Relaxed crystal structures

Mg5SiP2 (P63/mmc), relaxed in r2SCAN+rVV10:
{"group": "P6_3/mmc", "cell": {"a": 4.208, "c": 21.995}, "sites": [["Mg", "2b", 0, 0, 0.25], ["Mg", "4e", 0, 0, 0.1243], ["Mg", "4f", "1/3", "2/3", 0.0447], ["Si", "2a", 0, 0, 0], ["P", "4f", "1/3", "2/3", 0.1679]]}

Mg5SiP2 (R-3m), relaxed in r2SCAN+rVV10:
{"group": "R-3m", "cell": {"a": 4.266, "c": 30.421}, "sites": [["Si", "3a", 0, 0, 0], ["Mg", "3b", 0, 0, 0.5], ["P", "6c", 0, 0, 0.2161], ["Mg", "6c", 0, 0, 0.092], ["Mg", "6c", 0, 0, 0.3025]]}

Mg5SiP2 (C2/c), relaxed in r2SCAN+rVV10:
{"group": "C2/c", "cell": {"a": 12.233, "b": 12.234, "c": 18.416, "beta": 89.99}, "sites": [["Mg", "8f", 0.3772, 0.0023, 0.3311], ["Mg", "8f", 0.1231, 0.748, 0.3307], ["Mg", "8f", 0.1124, 0.0115, 0.3248], ["Mg", "8f", 0.8873, 0.2366, 0.3243], ["Mg", "8f", 0.3631, 0.2635, 0.3351], ["Mg", "8f", 0.1397, 0.487, 0.3342], ["Mg", "8f", 0.1239, 0.249, 0.49], ["Mg", "8f", 0.8762, 0.001, 0.497], ["Mg", "8f", 0.3742, -0.0011, 0.4971], ["Mg", "8f", 0.1259, 0.7511, 0.5016], ["P", "8f", -0.0009, 0.1224, 0.4191], ["P", "8f", 0.2527, 0.3758, 0.4252], ["Si", "8f", 0.2487, 0.8749, 0.411], ["Si", "8f", 0.5002, 0.1266, 0.416], ["P", "8f", 0.255, 0.1253, 0.2507], ["P", "4e", 0, 0.38, 0.25], ["P", "4e", 0, 0.8699, 0.25]]}

Mg5SiP2 (C2/m), relaxed in r2SCAN+rVV10:
{"group": "C2/m", "cell": {"a": 18.951, "b": 4.305, "c": 8.656, "beta": 103.25}, "sites": [["P", "2a", 0, 0, 0], ["P", "2c", 0, 0, 0.5], ["P", "4i", 0.6755, 0, 0.3373], ["Si", "4i", 0.66, 0, 0.8304], ["Mg", "4i", 0.5838, 0, 0.072], ["Mg", "4i", 0.5837, 0, 0.5112], ["Mg", "4i", 0.0709, 0, 0.7856], ["Mg", "4i", 0.2457, 0, 0.3699], ["Mg", "4i", 0.2445, 0, 0.8751]]}

Mg5SiP2 (C2/m), relaxed in r2SCAN+rVV10:
{"group": "C2/m", "cell": {"a": 7.496, "b": 12.977, "c": 14.383, "beta": 99.95}, "sites": [["Si", "2a", 0, 0, 0], ["P", "4g", 0, 0.3335, 0], ["Mg", "4i", 0.6715, 0, 0.0749], ["Mg", "8j", 0.2012, 0.1764, 0.0742], ["Mg", "4i", 0.0631, 0, 0.1888], ["P", "4i", 0.7673, 0, 0.2543], ["P", "8j", 0.2435, 0.1589, 0.253], ["Mg", "4i", 0.4517, 0, 0.2996], ["Mg", "8j", 0.9247, 0.1769, 0.2996], ["Mg", "4i", 0.8192, 0, 0.4359], ["Mg", "8j", 0.3084, 0.1631, 0.4358], ["Si", "2d", 0.5, 0, 0.5], ["Si", "4h", 0, 0.1701, 0.5]]}

Mg5SiP2 (Cc), relaxed in r2SCAN+rVV10:
{"group": "Cc", "cell": {"a": 12.264, "b": 8.662, "c": 14.363, "beta": 115.18}, "sites": [["P", "4a", 0, 0.8739, 0], ["Si", "4a", 0.492, 0.8746, -0.0064], ["P", "4a", 0.6594, 0.616, 0.8413], ["Si", "4a", 0.6488, 0.1297, 0.8223], ["P", "4a", 0.8161, 0.1322, 0.1526], ["P", "4a", 0.8175, 0.6121, 0.1646], ["Mg", "4a", 0.8595, 0.097, -0.0094], ["Mg", "4a", 0.8657, 0.6497, -0.0007], ["Mg", "4a", 0.6134, 0.1289, -0.0115], ["Mg", "4a", 0.6172, 0.6191, 0.0028], ["Mg", "4a", 0.7134, 0.8864, 0.1691], ["Mg", "4a", 0.4426, 0.8697, 0.1558], ["Mg", "4a", 0.1888, 0.8536, 0.1756], ["Mg", "4a", 0.538, 0.8643, 0.8194], ["Mg", "4a", 0.2792, 0.8746, 0.8333], ["Mg", "4a", 0.012, 0.8859, 0.8197]]}

Mg5SiP2 (Pmmn), relaxed in r2SCAN+rVV10:
{"group": "Pmmn", "origin": 1, "cell": {"a": 8.66, "b": 8.683, "c": 18.303}, "sites": [["P", "2a", 0, 0, 0], ["P", "2b", 0, 0.5, 0.9853], ["Mg", "4e", 0, 0.2423, 0.9252], ["Mg", "4f", 0.2252, 0, 0.0947], ["Mg", "4f", 0.2787, 0, 0.9231], ["P", "8g", 0.2567, 0.2589, 0.1613], ["Mg", "4e", 0, 0.2277, 0.2356], ["Mg", "4e", 0, 0.2752, 0.755], ["Mg", "4f", 0.2454, 0, 0.7558], ["P", "2a", 0, 0, 0.3309], ["P", "2b", 0, 0.5, 0.664], ["Si", "2b", 0, 0.5, 0.3239], ["Si", "2a", 0, 0, 0.6716], ["Mg", "4f", 0.2486, 0, 0.4078], ["Mg", "4f", 0.2511, 0, 0.5852], ["Mg", "4e", 0, 0.2499, 0.4117], ["Mg", "4e", 0, 0.2498, 0.5839], ["Si", "4d", 0.25, 0.25, 0.5]]}

Mg5SiP2 (P21/c), relaxed in r2SCAN+rVV10:
{"group": "P2_1/c", "cell": {"a": 9.656, "b": 12.233, "c": 12.292, "beta": 108.38}, "sites": [["P", "2a", 0, 0, 0], ["P", "2c", 0, 0, 0.5], ["P", "4e", -0.0056, 0.253, 0.2688], ["P", "4e", 0.3516, 0.0063, 0.3371], ["P", "4e", 0.3347, 0.7646, 0.0923], ["Si", "4e", 0.336, 0.261, 0.0757], ["Si", "4e", 0.3194, 0.5056, 0.3301], ["Mg", "4e", 0.1423, 0.3619, 0.1629], ["Mg", "4e", 0.168, 0.6279, 0.1483], ["Mg", "4e", 0.1703, 0.8979, 0.1795], ["Mg", "4e", 0.1705, 0.1115, 0.4074], ["Mg", "4e", 0.1663, 0.3747, 0.4336], ["Mg", "4e", 0.1426, 0.6392, 0.4077], ["Mg", "4e", 0.5002, 0.1236, -0.0031], ["Mg", "4e", 0.526, 0.3734, 0.0021], ["Mg", "4e", 0.4861, 0.1338, 0.2397], ["Mg", "4e", 0.4864, 0.3843, 0.2425]]}

Mg5SiP2 (C2/c), relaxed in r2SCAN+rVV10:
{"group": "C2/c", "cell": {"a": 14.381, "b": 12.936, "c": 7.5, "beta": 100.52}, "sites": [["P", "4c", 0.25, 0.25, 0], ["P", "8f", 0.2428, 0.9094, 0.0236], ["P", "4e", 0, 0.5736, 0.25], ["Si", "4e", 0, 0.9122, 0.25], ["Si", "4e", 0, 0.2613, 0.25], ["Mg", "8f", 0.3026, 0.4256, 0.1601], ["Mg", "8f", 0.3044, 0.7393, 0.1956], ["Mg", "8f", 0.4303, 0.2323, 0.0728], ["Mg", "8f", 0.4412, 0.5898, 0.0578], ["Mg", "8f", 0.4202, 0.9262, 0.0448]]}

Mg5SiP2 (C2), relaxed in r2SCAN+rVV10:
{"group": "C2", "cell": {"a": 12.223, "b": 12.223, "c": 9.715, "beta": 108.31}, "sites": [["Mg", "4c", 0.4184, 0.8766, 0.1641], ["Mg", "4c", 0.1644, 0.6226, 0.1642], ["Mg", "4c", 0.1486, 0.8875, 0.1479], ["Mg", "4c", 0.9241, 0.1122, 0.1483], ["Mg", "4c", 0.4033, 0.1392, 0.1673], ["Mg", "4c", 0.1805, 0.3621, 0.1674], ["Mg", "2b", 0, 0.8769, 0.5], ["Mg", "2b", 0, 0.1243, 0.5], ["Mg", "2b", 0, 0.3729, 0.5], ["Mg", "2b", 0, 0.6247, 0.5], ["Mg", "4c", 0.2448, 0.1246, 0.4868], ["Mg", "4c", 0.2527, 0.375, 0.5098], ["P", "4c", 0.082, -0.0008, 0.3384], ["P", "4c", 0.338, 0.2524, 0.3496], ["Si", "4c", 0.331, 0.748, 0.3229], ["Si", "4c", 0.585, -0.0003, 0.3324], ["P", "4c", 0.2559, 0.0001, 0.002], ["P", "2a", 0, 0.2551, 0], ["P", "2a", 0, 0.7443, 0]]}

Mg5SiP2 (P-1), relaxed in r2SCAN+rVV10:
{"group": "P-1", "cell": {"a": 8.647, "b": 17.267, "c": 9.706, "alpha": 77.11, "beta": 77.16, "gamma": 90.05}, "sites": [["P", "1a", 0, 0, 0], ["P", "1c", 0, 0.5, 0], ["P", "2i", 0.0021, 0.2535, -0.0038], ["Si", "1d", 0.5, 0, 0], ["Si", "1e", 0.5, 0.5, 0], ["Si", "2i", 0.5018, 0.2539, -0.0141], ["Si", "2i", 0.1636, 0.0865, 0.331], ["Si", "2i", 0.6723, 0.0859, 0.3275], ["P", "2i", 0.1631, 0.3384, 0.319], ["P", "2i", 0.6797, 0.3396, 0.3069], ["P", "2i", 0.1715, 0.5768, 0.3492], ["P", "2i", 0.6564, 0.5785, 0.3432], ["P", "2i", 0.1717, 0.8305, 0.3396], ["P", "2i", 0.6555, 0.8297, 0.3449], ["Mg", "2i", 0.9652, 0.1092, 0.1419], ["Mg", "2i", 0.9631, 0.3566, 0.153], ["Mg", "2i", 0.4587, 0.1042, 0.1625], ["Mg", "2i", 0.4535, 0.3566, 0.1773], ["Mg", "2i", 0.4552, 0.6022, 0.1751], ["Mg", "2i", 0.4561, 0.8511, 0.175], ["Mg", "2i", 0.1926, 0.9698, 0.169], ["Mg", "2i", 0.2098, 0.2327, 0.1594], ["Mg", "2i", 0.1909, 0.4877, 0.1715], ["Mg", "2i", 0.1752, 0.7218, 0.1937], ["Mg", "2i", 0.723, 0.9693, 0.1702], ["Mg", "2i", 0.7121, 0.2331, 0.1511], ["Mg", "2i", 0.7239, 0.4894, 0.1624], ["Mg", "2i", 0.7265, 0.7236, 0.1911], ["Mg", "2i", 0.1257, 0.9342, 0.5025], ["Mg", "2i", 0.12, 0.2022, 0.5093], ["Mg", "2i", 0.1235, 0.4257, 0.5125], ["Mg", "2i", 0.6222, 0.9339, 0.5039], ["Mg", "2i", 0.6322, 0.2057, 0.4898], ["Mg", "2i", 0.6243, 0.4268, 0.4914]]}

Mg5SiP2 (R-3m), relaxed in r2SCAN:
{"group": "R-3m", "cell": {"a": 4.272, "c": 30.503}, "sites": [["Si", "3a", 0, 0, 0], ["Mg", "3b", 0, 0, 0.5], ["P", "6c", 0, 0, 0.2163], ["Mg", "6c", 0, 0, 0.0919], ["Mg", "6c", 0, 0, 0.3026]]}

Mg5SiP2 (C2/c), relaxed in r2SCAN:
{"group": "C2/c", "cell": {"a": 12.257, "b": 12.257, "c": 18.451, "beta": 89.98}, "sites": [["Mg", "8f", 0.3772, 0.0023, 0.3311], ["Mg", "8f", 0.1231, 0.748, 0.3307], ["Mg", "8f", 0.1124, 0.0114, 0.3249], ["Mg", "8f", 0.8872, 0.2367, 0.3244], ["Mg", "8f", 0.3631, 0.2634, 0.3351], ["Mg", "8f", 0.1396, 0.4871, 0.3342], ["Mg", "8f", 0.1239, 0.249, 0.4901], ["Mg", "8f", 0.8762, 0.001, 0.4969], ["Mg", "8f", 0.3743, -0.0011, 0.497], ["Mg", "8f", 0.1258, 0.7511, 0.5015], ["P", "8f", -0.0008, 0.1225, 0.4193], ["P", "8f", 0.2526, 0.3758, 0.4253], ["Si", "8f", 0.2487, 0.8749, 0.4111], ["Si", "8f", 0.5002, 0.1266, 0.416], ["P", "8f", 0.2552, 0.1252, 0.2507], ["P", "4e", 0, 0.3802, 0.25], ["P", "4e", 0, 0.8697, 0.25]]}

Mg5SiP2 (C2/c), relaxed in r2SCAN+rVV10:
{"group": "C2/c", "cell": {"a": 28.322, "b": 13.039, "c": 7.521, "beta": 95.19}, "sites": [["Mg", "8f", 0.0308, 0.0882, 0.0939], ["Mg", "8f", 0.0346, 0.2672, 0.603], ["Mg", "8f", 0.0415, 0.4295, 0.0854], ["Mg", "8f", 0.0951, 0.0823, 0.7757], ["Mg", "8f", 0.0961, 0.2499, 0.2832], ["Mg", "8f", 0.1553, 0.4218, 0.5014], ["Mg", "8f", 0.1574, 0.2615, 0.9424], ["Mg", "8f", 0.1633, 0.0885, 0.4775], ["Mg", "8f", 0.2246, 0.096, 0.1623], ["Mg", "8f", 0.2246, 0.3976, 0.1903], ["Si", "4e", 0, 0.2638, 0.25], ["Si", "4e", 0, 0.9105, 0.25], ["Si", "8f", 0.1288, 0.0865, 0.1219], ["P", "4c", 0.25, 0.25, 0], ["P", "4e", 0, 0.5743, 0.25], ["P", "8f", 0.1253, 0.2471, 0.6172], ["P", "8f", 0.1323, 0.4095, 0.1502], ["P", "8f", 0.247, 0.4399, 0.5139]]}
